Relaxed structures from a DFT study of these cases:
- Mo(C6H6)2 adsorbed on hydroxylated monoclinic ZrO2(-111), with 4.5 bridging OH per nm²
- the reaction Mo(C6H6)2 → Mo(C6H6)* + C6H6 on hydroxylated monoclinic ZrO2(-111), with 4.5 bridging OH per nm²
- the reaction O-H* + Mo(C6H6)2 → O-Mo(C6H6)(C6H6·H)* on hydroxylated monoclinic ZrO2(-111), with 4.5 bridging OH per nm²

They can include metastable forms and reference structures, such as a clean host or a free molecule. Learned potentials proposed many of the starting structures, and made any amorphous part.

A slab (C12H24MoO78Zr36), relaxed in r2SCAN+rVV10 with the first 45 atoms held:
151
Lattice="11.9703 0 0 -4.9808 11.1149 0 0 0 30" pbc="T T F"
H 0.136 2.003 6.001
H 6.455 5.707 6.001
H 0.808 9.414 6
H 7.439 2.71 6.131
H 1.79 6.416 6.131
H -3.862 10.115 6.135
O -0.314 2.757 6.399
O 6.005 6.461 6.4
O 0.357 10.167 6.4
O 7.946 3.331 6.665
O 2.297 7.037 6.664
O -3.355 10.739 6.665
O 10.665 0.424 7.316
O 5.014 4.129 7.315
O -0.636 7.834 7.316
O 4.15 0.677 7.63
O 8.146 0.699 7.563
Zr 9.684 2.355 7.648
O -1.501 4.382 7.631
O 2.496 4.404 7.561
Zr 4.033 6.059 7.648
O -3.154 8.109 7.562
O 4.819 8.087 7.63
Zr -1.617 9.764 7.648
Zr 3.741 2.632 8.046
Zr -1.91 6.337 8.046
Zr 4.411 10.042 8.046
Zr 6.226 0.108 8.101
Zr 0.575 3.813 8.1
Zr 6.894 7.518 8.101
O 1.75 2.014 8.175
O 8.07 5.719 8.178
O 2.42 9.424 8.178
Zr 0.501 0.4 8.405
Zr 6.821 4.106 8.405
Zr 1.17 7.811 8.405
O 5.89 2.14 8.743
O 0.24 5.845 8.743
O 6.559 9.55 8.743
O -0.659 2.231 9.026
O 5.661 5.936 9.027
O 0.01 9.641 9.027
O 8.57 3.07 9.241
O 2.919 6.775 9.241
O -2.731 10.48 9.24
O 3.797 3.008 9.989
O -1.852 6.72 9.986
O 4.466 10.423 9.993
O 6.69 0.197 10.323
O 1.036 3.897 10.315
O 7.351 7.609 10.319
O 0.242 0.317 10.545
O 6.561 4.017 10.546
O 0.911 7.725 10.547
Zr 5.564 2.029 10.845
Zr -0.087 5.734 10.843
Zr 6.223 9.446 10.855
O 4.248 0.464 11.009
O -1.405 4.17 11.006
O 4.914 7.874 11.021
Zr -0.283 2.34 11.167
Zr 6.036 6.045 11.169
Zr 0.389 9.751 11.17
Zr 8.62 3.559 11.258
Zr 2.967 7.256 11.263
Zr -2.679 10.967 11.258
O 9.741 1.731 11.418
O 4.089 5.426 11.412
O -1.557 9.136 11.42
Zr 8.434 0.157 11.6
Zr 2.774 3.861 11.585
Zr -2.876 7.57 11.579
O 1.777 1.872 11.884
O 8.095 5.584 11.876
O 2.448 9.283 11.888
O 7.305 1.995 12.119
O 1.648 5.692 12.11
O -3.995 9.41 12.107
O 4.542 2.88 12.443
O -1.112 6.581 12.438
O 5.215 10.305 12.459
O -0.215 2.849 13.189
O 6.087 6.518 13.196
O 0.439 10.247 13.195
O 8.988 3.679 13.391
O 3.338 7.343 13.391
O -2.306 11.073 13.396
O 8.088 0.045 13.708
O 2.447 3.75 13.692
O -3.204 7.457 13.681
Zr 1.526 1.778 14.02
Zr 7.842 5.489 14.017
Zr 2.194 9.18 14.019
O 0.268 0.182 14.279
Zr 7.764 2.088 14.318
O 6.589 3.882 14.271
Zr 2.117 5.786 14.329
O 0.935 7.581 14.252
Zr -3.538 9.495 14.31
Zr 4.599 3.256 14.383
Zr -1.052 6.966 14.375
Zr 5.264 10.67 14.423
O 9.839 1.546 14.741
Zr -1.352 3.554 14.768
O 4.186 5.211 14.811
Zr 4.969 7.242 14.788
O -1.465 8.923 14.797
O 6.517 8.877 14.799
Zr -0.678 10.946 14.788
O 5.842 1.49 14.874
O 0.191 5.195 14.871
O 3.32 1.757 15.122
O -2.33 5.474 15.118
O 3.992 9.144 15.08
O 0.381 2.564 15.773
O 6.718 6.275 15.771
O 1.062 9.962 15.762
O 8.659 3.137 16.04
O 2.994 6.841 16.035
O -2.658 10.538 16.042
H 0.89 3.217 16.266
H 7.228 6.93 16.259
H 1.602 10.577 16.271
H 1.882 0.194 16.418
H 8.205 3.895 16.427
H 2.561 7.609 16.426
H 11.325 0.687 16.942
C 5.689 11.022 17.326
H 8.931 1.208 17.354
H 7.258 9.526 17.491
C 9.3 0.214 17.585
C 6.21 9.741 17.668
C 5.351 8.755 18.217
C 3.475 10.345 18.163
H 2.441 10.58 18.393
H 5.741 7.778 18.482
C 3.989 9.059 18.469
H 3.346 8.309 18.915
Mo 5.272 10.624 19.516
H 0.215 1.826 20.043
C -0.421 1.09 20.521
H 9.792 2.364 20.522
H -3.851 10.689 20.628
C 10.194 1.396 20.794
C -4.882 10.931 20.858
C 9.36 0.427 21.406
C 6.252 9.963 21.469
H 8.317 0.654 21.594
H 6.647 8.985 21.715
C 4.898 10.269 21.745
H 4.257 9.527 22.206

A slab (C12H24MoO78Zr36), relaxed in r2SCAN+rVV10 with the first 45 atoms held:
151
Lattice="11.9703 0 0 -4.9808 11.1149 0 0 0 30" pbc="T T F"
H 0.136 2.003 6.001
H 6.455 5.707 6.001
H 0.808 9.414 6
H 7.439 2.71 6.131
H 1.79 6.416 6.131
H -3.862 10.115 6.135
O -0.314 2.757 6.399
O 6.005 6.461 6.4
O 0.357 10.167 6.4
O 7.946 3.331 6.665
O 2.297 7.037 6.664
O -3.355 10.739 6.665
O 10.665 0.424 7.316
O 5.014 4.129 7.315
O -0.636 7.834 7.316
O 4.15 0.677 7.63
O 8.146 0.699 7.563
Zr 9.684 2.355 7.648
O -1.501 4.382 7.631
O 2.496 4.404 7.561
Zr 4.033 6.059 7.648
O -3.154 8.109 7.562
O 4.819 8.087 7.63
Zr -1.617 9.764 7.648
Zr 3.741 2.632 8.046
Zr -1.91 6.337 8.046
Zr 4.411 10.042 8.046
Zr 6.226 0.108 8.101
Zr 0.575 3.813 8.1
Zr 6.894 7.518 8.101
O 1.75 2.014 8.175
O 8.07 5.719 8.178
O 2.42 9.424 8.178
Zr 0.501 0.4 8.405
Zr 6.821 4.106 8.405
Zr 1.17 7.811 8.405
O 5.89 2.14 8.743
O 0.24 5.845 8.743
O 6.559 9.55 8.743
O -0.659 2.231 9.026
O 5.661 5.936 9.027
O 0.01 9.641 9.027
O 8.57 3.07 9.241
O 2.919 6.775 9.241
O -2.731 10.48 9.24
O 3.795 3.02 9.995
O -1.858 6.697 9.993
O 4.472 10.441 9.981
O 6.673 0.206 10.325
O 1.043 3.899 10.329
O 7.355 7.593 10.306
O 6.564 4.024 10.539
O 0.908 7.718 10.548
O 0.251 0.325 10.556
Zr -0.087 5.728 10.841
Zr 6.233 9.442 10.839
Zr 5.54 2.047 10.881
O 4.238 0.46 11.036
O -1.404 4.171 11.023
O 4.917 7.881 10.992
Zr 6.043 6.035 11.14
Zr -0.268 2.354 11.175
Zr 2.972 7.283 11.245
Zr 0.379 9.754 11.172
Zr 8.622 3.556 11.26
Zr -2.685 10.954 11.276
O 9.755 1.733 11.433
O 4.092 5.453 11.425
O -1.571 9.122 11.397
Zr 8.418 0.167 11.568
Zr 2.839 3.844 11.633
Zr -2.878 7.557 11.586
O 1.789 1.888 11.925
O 8.086 5.572 11.896
O 2.432 9.308 11.859
O 7.313 2.01 12.111
O 1.654 5.683 12.116
O -4.017 9.376 12.096
O 5.186 10.269 12.436
O 4.559 2.902 12.469
O -1.096 6.599 12.456
O -0.207 2.876 13.207
O 6.072 6.518 13.168
O 0.408 10.168 13.217
O 8.962 3.668 13.414
O 3.307 7.416 13.353
O -2.337 10.99 13.388
O 8.093 0.055 13.675
O -3.231 7.439 13.694
O 2.596 3.818 13.8
Zr 1.502 1.756 14.037
Zr 7.822 5.473 14.046
Zr 2.173 9.209 14.019
O 0.241 0.185 14.208
Zr 2.023 5.809 14.238
Zr 7.771 2.09 14.315
Zr -3.554 9.479 14.325
O 6.553 3.882 14.367
Zr -1.087 6.949 14.406
O 0.935 7.577 14.374
Zr 5.24 10.693 14.365
Zr 4.622 3.084 14.599
O 5.818 1.43 14.723
Zr 5.017 7.38 14.673
O 9.838 1.53 14.756
Zr -1.344 3.547 14.808
O -1.493 8.889 14.84
O 6.477 8.946 14.811
Zr -0.712 10.874 14.845
O 0.145 5.191 14.854
O 3.279 1.603 15.062
O -2.355 5.451 15.13
O 3.952 9.18 15.136
O 3.677 6.024 15.414
O 6.597 6.278 15.725
O 1.084 9.964 15.722
O 0.398 2.551 15.76
O -2.754 10.486 16.034
O 8.675 3.097 16.051
H 4.028 4.733 16.347
H 6.264 5.576 16.3
H 1.8 0.135 16.44
H 0.95 2.973 16.436
O 4.244 3.781 16.512
H 8.234 3.828 16.497
H 1.505 10.257 16.535
H 1.961 5.708 17.076
H -0.418 10.863 17.318
H 6.684 1.198 17.406
C 4.613 0.731 17.787
C 5.756 1.444 17.916
C 2.201 5.388 18.083
H 0.486 4.045 18.209
H 4.01 6.601 18.156
H 2.514 0.698 18.405
C 3.467 1.194 18.554
Mo 3.552 3.6 18.661
C 1.418 4.364 18.661
C 3.402 5.868 18.671
C 5.722 2.564 18.838
H 6.585 3.22 18.886
C 3.725 1.706 19.862
C 4.919 2.439 20.014
C 1.792 3.903 19.963
C 3.768 5.397 19.962
H 1.192 3.154 20.464
H 4.644 5.789 20.463
C 2.889 4.506 20.632
H 3.051 1.555 20.697
H 5.202 2.87 20.967
H 3.192 4.1 21.592

A slab (C12H24MoO78Zr36), relaxed in r2SCAN+rVV10 with the first 45 atoms held:
151
Lattice="11.9703 0 0 -4.9808 11.1149 0 0 0 30" pbc="T T F"
H 0.136 2.003 6.001
H 6.455 5.707 6.001
H 0.808 9.414 6
H 7.439 2.71 6.131
H 1.79 6.416 6.131
H -3.862 10.115 6.135
O -0.314 2.757 6.399
O 6.005 6.461 6.4
O 0.357 10.167 6.4
O 7.946 3.331 6.665
O 2.297 7.037 6.664
O -3.355 10.739 6.665
O 10.665 0.424 7.316
O 5.014 4.129 7.315
O -0.636 7.834 7.316
O 4.15 0.677 7.63
O 8.146 0.699 7.563
Zr 9.684 2.355 7.648
O -1.501 4.382 7.631
O 2.496 4.404 7.561
Zr 4.033 6.059 7.648
O -3.154 8.109 7.562
O 4.819 8.087 7.63
Zr -1.617 9.764 7.648
Zr 3.741 2.632 8.046
Zr -1.91 6.337 8.046
Zr 4.411 10.042 8.046
Zr 6.226 0.108 8.101
Zr 0.575 3.813 8.1
Zr 6.894 7.518 8.101
O 1.75 2.014 8.175
O 8.07 5.719 8.178
O 2.42 9.424 8.178
Zr 0.501 0.4 8.405
Zr 6.821 4.106 8.405
Zr 1.17 7.811 8.405
O 5.89 2.14 8.743
O 0.24 5.845 8.743
O 6.559 9.55 8.743
O -0.659 2.231 9.026
O 5.661 5.936 9.027
O 0.01 9.641 9.027
O 8.57 3.07 9.241
O 2.919 6.775 9.241
O -2.731 10.48 9.24
O 3.797 3.012 9.987
O -1.856 6.718 9.992
O 4.466 10.416 9.99
O 6.686 0.192 10.316
O 1.032 3.903 10.318
O 7.359 7.608 10.324
O 0.242 0.313 10.545
O 6.562 4.018 10.547
O 0.911 7.726 10.545
Zr 5.564 2.029 10.845
Zr 6.234 9.438 10.844
Zr -0.097 5.74 10.854
O 4.246 0.465 11.012
O -1.407 4.17 11.021
O 4.918 7.874 11.016
Zr -0.283 2.341 11.166
Zr 6.039 6.045 11.17
Zr 0.387 9.748 11.166
Zr 8.617 3.55 11.264
Zr 2.97 7.258 11.26
Zr -2.681 10.97 11.259
O 9.739 1.721 11.41
O 4.094 5.429 11.417
O -1.562 9.143 11.417
Zr 8.425 0.157 11.587
Zr 2.774 3.864 11.58
Zr -2.868 7.569 11.6
O 1.775 1.878 11.879
O 8.097 5.576 11.888
O 2.449 9.279 11.886
O 7.3 1.985 12.113
O 1.655 5.701 12.108
O -3.999 9.41 12.127
O 4.541 2.878 12.441
O 5.224 10.301 12.442
O -1.108 6.606 12.453
O -0.229 2.81 13.188
O 6.085 6.533 13.197
O 0.455 10.25 13.187
O 8.992 3.633 13.394
O 3.337 7.359 13.4
O -2.333 11.092 13.397
O 8.1 0.04 13.691
O 2.445 3.747 13.682
O -3.219 7.456 13.703
Zr 1.523 1.797 14.023
Zr 7.839 5.475 14.021
Zr 2.191 9.179 14.021
Zr 7.775 2.075 14.338
O 6.59 3.869 14.26
Zr 2.107 5.779 14.321
O 0.937 7.583 14.296
Zr -3.53 9.498 14.324
O 0.277 0.177 14.363
Zr 4.602 3.257 14.379
Zr -1.064 6.963 14.417
Zr 5.266 10.652 14.382
O 0.173 5.155 14.742
O -1.463 8.954 14.721
O 9.84 1.488 14.838
Zr -1.346 3.562 14.777
O 4.187 5.213 14.792
Zr 4.969 7.234 14.791
Zr -0.676 10.963 14.769
O 5.85 1.484 14.876
O 6.508 8.89 14.867
O 3.329 1.758 15.109
O -2.342 5.453 15.085
O 3.985 9.162 15.124
O 0.348 2.569 15.78
O 6.706 6.251 15.764
O 1.05 9.97 15.773
O 8.659 3.141 16.038
O 2.996 6.824 16.043
O -2.578 10.54 16.058
H -0.007 1.779 16.204
H 7.25 6.85 16.288
H 1.558 10.62 16.269
H 8.229 3.91 16.429
H 2.553 7.59 16.425
H 2.005 0.207 16.456
H 0.052 8.042 16.92
C -0.627 7.285 17.306
H 0.873 5.709 17.42
H -2.31 8.657 17.376
C -0.157 5.977 17.621
C -1.979 7.647 17.593
C -1.047 5.025 18.177
C -2.854 6.694 18.175
H -0.689 4.03 18.417
H 8.098 6.972 18.428
C -2.389 5.385 18.461
H 8.915 4.66 18.915
Mo -1.021 6.881 19.498
H 1.036 9.092 20.014
C 0.373 8.382 20.496
H 1.849 6.791 20.556
H -1.317 9.743 20.552
C 0.835 7.079 20.805
C -0.96 8.751 20.8
C -0.036 6.145 21.42
C -1.829 7.816 21.417
H 0.314 5.145 21.643
H -2.853 8.094 21.636
C -1.368 6.515 21.73
H -2.036 5.799 22.193

A slab (C12H24MoO78Zr36), relaxed in r2SCAN+rVV10 with the first 45 atoms held:
151
Lattice="11.9703 0 0 -4.9808 11.1149 0 0 0 30" pbc="T T F"
H 0.136 2.003 6.001
H 6.455 5.707 6.001
H 0.808 9.414 6
H 7.439 2.71 6.131
H 1.79 6.416 6.131
H -3.862 10.115 6.135
O -0.314 2.757 6.399
O 6.005 6.461 6.4
O 0.357 10.167 6.4
O 7.946 3.331 6.665
O 2.297 7.037 6.664
O -3.355 10.739 6.665
O 10.665 0.424 7.316
O 5.014 4.129 7.315
O -0.636 7.834 7.316
O 4.15 0.677 7.63
O 8.146 0.699 7.563
Zr 9.684 2.355 7.648
O -1.501 4.382 7.631
O 2.496 4.404 7.561
Zr 4.033 6.059 7.648
O -3.154 8.109 7.562
O 4.819 8.087 7.63
Zr -1.617 9.764 7.648
Zr 3.741 2.632 8.046
Zr -1.91 6.337 8.046
Zr 4.411 10.042 8.046
Zr 6.226 0.108 8.101
Zr 0.575 3.813 8.1
Zr 6.894 7.518 8.101
O 1.75 2.014 8.175
O 8.07 5.719 8.178
O 2.42 9.424 8.178
Zr 0.501 0.4 8.405
Zr 6.821 4.106 8.405
Zr 1.17 7.811 8.405
O 5.89 2.14 8.743
O 0.24 5.845 8.743
O 6.559 9.55 8.743
O -0.659 2.231 9.026
O 5.661 5.936 9.027
O 0.01 9.641 9.027
O 8.57 3.07 9.241
O 2.919 6.775 9.241
O -2.731 10.48 9.24
O 3.793 3.018 9.995
O -1.858 6.703 9.99
O 4.473 10.435 9.983
O 6.673 0.198 10.323
O 1.044 3.895 10.325
O 7.354 7.6 10.31
O 6.561 4.022 10.539
O 0.909 7.717 10.549
O 0.254 0.326 10.554
Zr -0.087 5.725 10.838
Zr 6.233 9.443 10.842
Zr 5.541 2.046 10.882
O 4.237 0.46 11.035
O -1.405 4.172 11.018
O 4.915 7.883 10.998
Zr 6.043 6.034 11.143
Zr -0.267 2.354 11.174
Zr 2.972 7.276 11.248
Zr 0.38 9.753 11.17
Zr 8.62 3.556 11.257
Zr -2.685 10.96 11.275
O 9.756 1.731 11.427
O 4.092 5.449 11.428
O -1.574 9.131 11.404
Zr 8.421 0.164 11.569
Zr 2.841 3.837 11.633
Zr -2.88 7.562 11.586
O 1.786 1.886 11.933
O 8.085 5.574 11.888
O 2.433 9.301 11.865
O 7.318 1.997 12.098
O 1.652 5.674 12.114
O -4.017 9.393 12.11
O -1.099 6.606 12.445
O 5.205 10.288 12.441
O 4.553 2.892 12.467
O -0.197 2.875 13.202
O 6.061 6.526 13.168
O 0.412 10.177 13.215
O 8.98 3.656 13.4
O 3.295 7.401 13.366
O -2.353 11.023 13.407
O 8.093 0.045 13.674
O -3.237 7.443 13.683
O 2.597 3.803 13.808
Zr 7.814 5.467 14.042
Zr 2.167 9.198 14.023
Zr 1.503 1.777 14.054
O 6.557 3.861 14.23
Zr 2 5.794 14.24
O 0.252 0.19 14.324
Zr 7.762 2.081 14.302
Zr -3.555 9.481 14.335
Zr -1.101 6.947 14.392
O 0.928 7.569 14.403
Zr 5.233 10.678 14.375
Zr 4.636 3.112 14.604
O 5.797 1.443 14.707
Zr 5.007 7.346 14.689
O 9.829 1.518 14.784
Zr -1.369 3.56 14.784
O 0.115 5.17 14.797
O -1.5 8.895 14.803
O 6.471 8.931 14.806
Zr -0.717 10.891 14.831
O 3.277 1.638 15.113
O -2.37 5.463 15.127
O 3.948 9.158 15.14
O 3.647 5.951 15.406
O 6.611 6.248 15.679
O 1.075 9.988 15.702
O 0.341 2.593 15.772
O 8.61 3.106 16.025
O -2.677 10.471 16.065
H 0.099 1.9 16.394
H 4.235 4.742 16.361
H 6.397 5.654 16.422
H 1.924 0.131 16.491
H 8.121 3.777 16.518
O 4.726 3.897 16.542
H 1.341 9.92 16.623
H 6.79 0.865 17.061
H 4.621 7.009 17.408
H -0.479 10.928 17.355
C 6.088 1.226 17.804
C 4.828 0.69 17.907
H 6.947 6.724 18.275
C 4.782 6.502 18.355
H 2.673 5.983 18.549
H 7.537 2.575 18.625
C 6.495 2.275 18.666
Mo 5.159 4.258 18.666
C 6.109 6.275 18.795
H 2.912 0.883 18.911
C 3.943 1.221 18.882
C 3.669 5.867 18.958
C 4.409 2.053 19.879
C 5.757 2.532 19.883
C 6.309 5.555 20.017
C 3.881 5.183 20.204
H 7.308 5.41 20.409
H 3.765 2.292 20.718
H 3.042 4.749 20.733
H 6.259 2.753 20.818
C 5.173 5.151 20.769
H 5.324 4.59 21.685

A slab (C12H24MoO78Zr36), relaxed in r2SCAN+rVV10 with the first 45 atoms held:
151
Lattice="11.9703 0 0 -4.9808 11.1149 0 0 0 30" pbc="T T F"
H 0.136 2.003 6.001
H 6.455 5.707 6.001
H 0.808 9.414 6
H 7.439 2.71 6.131
H 1.79 6.416 6.131
H -3.862 10.115 6.135
O -0.314 2.757 6.399
O 6.005 6.461 6.4
O 0.357 10.167 6.4
O 7.946 3.331 6.665
O 2.297 7.037 6.664
O -3.355 10.739 6.665
O 10.665 0.424 7.316
O 5.014 4.129 7.315
O -0.636 7.834 7.316
O 4.15 0.677 7.63
O 8.146 0.699 7.563
Zr 9.684 2.355 7.648
O -1.501 4.382 7.631
O 2.496 4.404 7.561
Zr 4.033 6.059 7.648
O -3.154 8.109 7.562
O 4.819 8.087 7.63
Zr -1.617 9.764 7.648
Zr 3.741 2.632 8.046
Zr -1.91 6.337 8.046
Zr 4.411 10.042 8.046
Zr 6.226 0.108 8.101
Zr 0.575 3.813 8.1
Zr 6.894 7.518 8.101
O 1.75 2.014 8.175
O 8.07 5.719 8.178
O 2.42 9.424 8.178
Zr 0.501 0.4 8.405
Zr 6.821 4.106 8.405
Zr 1.17 7.811 8.405
O 5.89 2.14 8.743
O 0.24 5.845 8.743
O 6.559 9.55 8.743
O -0.659 2.231 9.026
O 5.661 5.936 9.027
O 0.01 9.641 9.027
O 8.57 3.07 9.241
O 2.919 6.775 9.241
O -2.731 10.48 9.24
O 3.795 3.006 9.988
O -1.853 6.714 9.988
O 4.463 10.42 9.994
O 6.691 0.196 10.323
O 1.035 3.898 10.316
O 7.351 7.607 10.319
O 0.241 0.314 10.545
O 6.562 4.017 10.545
O 0.913 7.724 10.546
Zr 5.565 2.027 10.842
Zr -0.086 5.733 10.844
Zr 6.223 9.446 10.858
O 4.248 0.465 11.017
O -1.404 4.17 11.019
O 4.914 7.875 11.028
Zr -0.283 2.337 11.166
Zr 6.037 6.044 11.165
Zr 0.39 9.75 11.168
Zr 8.619 3.557 11.261
Zr 2.966 7.256 11.265
Zr -2.681 10.962 11.26
O 9.739 1.731 11.414
O 4.086 5.429 11.409
O -1.557 9.134 11.414
Zr 8.435 0.157 11.603
Zr 2.772 3.864 11.586
Zr -2.876 7.569 11.581
O 1.779 1.867 11.885
O 8.097 5.579 11.88
O 2.446 9.279 11.894
O 7.302 1.997 12.127
O 1.645 5.696 12.12
O -3.994 9.404 12.11
O 4.552 2.898 12.433
O -1.095 6.596 12.439
O 5.214 10.312 12.457
O -0.218 2.832 13.187
O 6.091 6.503 13.187
O 0.439 10.233 13.19
O 8.959 3.674 13.401
O 3.32 7.342 13.401
O -2.312 11.06 13.4
O 8.08 0.039 13.707
O 2.443 3.746 13.686
O -3.203 7.445 13.681
Zr 1.516 1.769 14.021
Zr 7.839 5.493 14.024
Zr 2.188 9.194 14.029
O 0.272 0.166 14.301
Zr 7.765 2.077 14.333
Zr 2.133 5.781 14.345
Zr -3.538 9.478 14.329
Zr 4.59 3.238 14.373
O 6.597 3.872 14.389
Zr -1.051 6.947 14.379
O 0.948 7.577 14.364
Zr 5.261 10.663 14.427
O 9.84 1.537 14.712
O 6.502 8.852 14.74
O 5.816 1.459 14.801
Zr -1.349 3.544 14.77
O 4.189 5.191 14.813
Zr 4.98 7.263 14.778
O -1.464 8.9 14.816
Zr -0.681 10.961 14.778
O 0.198 5.178 14.867
O 3.304 1.768 15.129
O -2.325 5.456 15.111
O 3.986 9.146 15.078
O 0.376 2.555 15.773
O 6.671 6.271 15.78
O 1.002 9.967 15.78
O -2.638 10.537 16.043
O 8.727 3.113 16.061
O 3.072 6.83 16.059
H 6.322 5.484 16.215
H 0.663 9.177 16.216
H 0.887 3.202 16.272
H 1.902 0.189 16.425
H 8.325 3.889 16.465
H 2.7 7.621 16.465
H 11.39 0.63 16.921
H 8.989 1.151 17.303
C 5.748 10.965 17.293
C 9.355 0.158 17.536
H 7.305 9.449 17.462
C 6.261 9.679 17.635
C 3.519 10.293 18.098
C 5.393 8.699 18.178
H 2.477 10.527 18.275
H 5.783 7.722 18.44
C 4.029 9.01 18.419
H 3.382 8.263 18.865
Mo 5.308 10.569 19.477
H 0.26 1.76 20.024
C -0.386 1.028 20.494
H 9.835 2.313 20.478
H -3.826 10.618 20.617
C 10.228 1.341 20.751
C -4.858 10.865 20.834
C 9.382 0.377 21.355
C 6.265 9.902 21.438
H 8.339 0.61 21.535
H 6.653 8.922 21.69
C 4.91 10.216 21.702
H 4.262 9.479 22.16

A slab (C12H24MoO78Zr36), relaxed in r2SCAN+rVV10 with the first 45 atoms held:
151
Lattice="11.9703 0 0 -4.9808 11.1149 0 0 0 30" pbc="T T F"
H 0.136 2.003 6.001
H 6.455 5.707 6.001
H 0.808 9.414 6
H 7.439 2.71 6.131
H 1.79 6.416 6.131
H -3.862 10.115 6.135
O -0.314 2.757 6.399
O 6.005 6.461 6.4
O 0.357 10.167 6.4
O 7.946 3.331 6.665
O 2.297 7.037 6.664
O -3.355 10.739 6.665
O 10.665 0.424 7.316
O 5.014 4.129 7.315
O -0.636 7.834 7.316
O 4.15 0.677 7.63
O 8.146 0.699 7.563
Zr 9.684 2.355 7.648
O -1.501 4.382 7.631
O 2.496 4.404 7.561
Zr 4.033 6.059 7.648
O -3.154 8.109 7.562
O 4.819 8.087 7.63
Zr -1.617 9.764 7.648
Zr 3.741 2.632 8.046
Zr -1.91 6.337 8.046
Zr 4.411 10.042 8.046
Zr 6.226 0.108 8.101
Zr 0.575 3.813 8.1
Zr 6.894 7.518 8.101
O 1.75 2.014 8.175
O 8.07 5.719 8.178
O 2.42 9.424 8.178
Zr 0.501 0.4 8.405
Zr 6.821 4.106 8.405
Zr 1.17 7.811 8.405
O 5.89 2.14 8.743
O 0.24 5.845 8.743
O 6.559 9.55 8.743
O -0.659 2.231 9.026
O 5.661 5.936 9.027
O 0.01 9.641 9.027
O 8.57 3.07 9.241
O 2.919 6.775 9.241
O -2.731 10.48 9.24
O 3.794 3.022 9.997
O -1.857 6.704 9.991
O 4.473 10.438 9.982
O 6.676 0.199 10.32
O 1.047 3.897 10.331
O 7.353 7.597 10.307
O 6.563 4.022 10.541
O 0.908 7.718 10.547
O 0.255 0.328 10.557
Zr -0.086 5.727 10.842
Zr 6.232 9.441 10.84
Zr 5.545 2.044 10.871
O 4.238 0.46 11.023
O -1.402 4.171 11.014
O 4.913 7.881 10.993
Zr 6.04 6.037 11.147
Zr -0.267 2.354 11.179
Zr 0.379 9.751 11.162
Zr 8.623 3.56 11.26
Zr 2.969 7.276 11.251
Zr -2.684 10.96 11.275
O 9.756 1.73 11.431
O 4.091 5.447 11.426
O -1.571 9.128 11.403
Zr 8.421 0.162 11.566
Zr 2.836 3.845 11.64
Zr -2.881 7.561 11.583
O 1.796 1.892 11.936
O 8.08 5.581 11.892
O 2.428 9.301 11.872
O 7.319 1.998 12.102
O 1.651 5.683 12.118
O -4.017 9.382 12.099
O 5.188 10.27 12.437
O 4.56 2.882 12.464
O -1.107 6.598 12.45
O -0.189 2.875 13.207
O 6.05 6.522 13.176
O 0.411 10.196 13.204
O 8.994 3.676 13.393
O 3.308 7.404 13.364
O -2.344 11.006 13.39
O 8.084 0.047 13.674
O -3.241 7.446 13.69
O 2.628 3.841 13.823
Zr 7.812 5.479 14.043
Zr 2.166 9.209 14.03
Zr 1.5 1.762 14.051
O 0.246 0.179 14.218
O 6.581 3.853 14.233
Zr 7.796 2.084 14.293
Zr 2.009 5.822 14.264
Zr -3.564 9.482 14.33
Zr -1.103 6.951 14.397
O 0.916 7.601 14.363
Zr 5.24 10.689 14.366
Zr 4.675 3.08 14.565
O 9.838 1.525 14.726
Zr 4.996 7.372 14.708
O 5.856 1.425 14.811
Zr -1.351 3.564 14.804
O 0.124 5.206 14.834
O -1.501 8.9 14.808
O 6.473 8.933 14.829
Zr -0.716 10.859 14.808
O 3.309 1.616 15.079
O -2.371 5.468 15.131
O 3.943 9.19 15.137
O 3.574 6.113 15.51
O 0.354 2.55 15.732
O 6.538 6.191 15.71
O 1.034 9.969 15.763
O 8.696 3.113 16.007
O -2.723 10.49 16.044
H 6.155 5.445 16.207
O 4.634 3.981 16.422
H 4.133 4.836 16.36
H 1.516 10.506 16.4
H 1.815 0.1 16.5
H 0.774 2.882 16.54
H 8.269 3.826 16.496
H 2.686 2.372 17.02
H 1.873 4.774 17.131
H 7.379 2.17 17.866
C 2.574 2.884 17.973
C 1.93 4.17 18.033
H 7.231 4.68 17.955
Mo 4.634 3.226 18.549
C 6.767 2.657 18.613
C 6.737 4.071 18.708
H 2.957 1.103 19.194
C 2.712 2.162 19.226
C 1.346 4.636 19.183
H 0.863 5.607 19.183
H 6.068 0.797 19.528
C 6.032 1.879 19.57
C 5.828 4.721 19.59
H 5.717 5.797 19.567
C 1.995 2.64 20.365
C 1.342 3.841 20.359
C 5.301 2.532 20.594
C 5.112 3.935 20.556
H 0.812 4.183 21.239
H 4.415 4.41 21.235
H 4.702 1.941 21.274
H 1.963 2.018 21.254
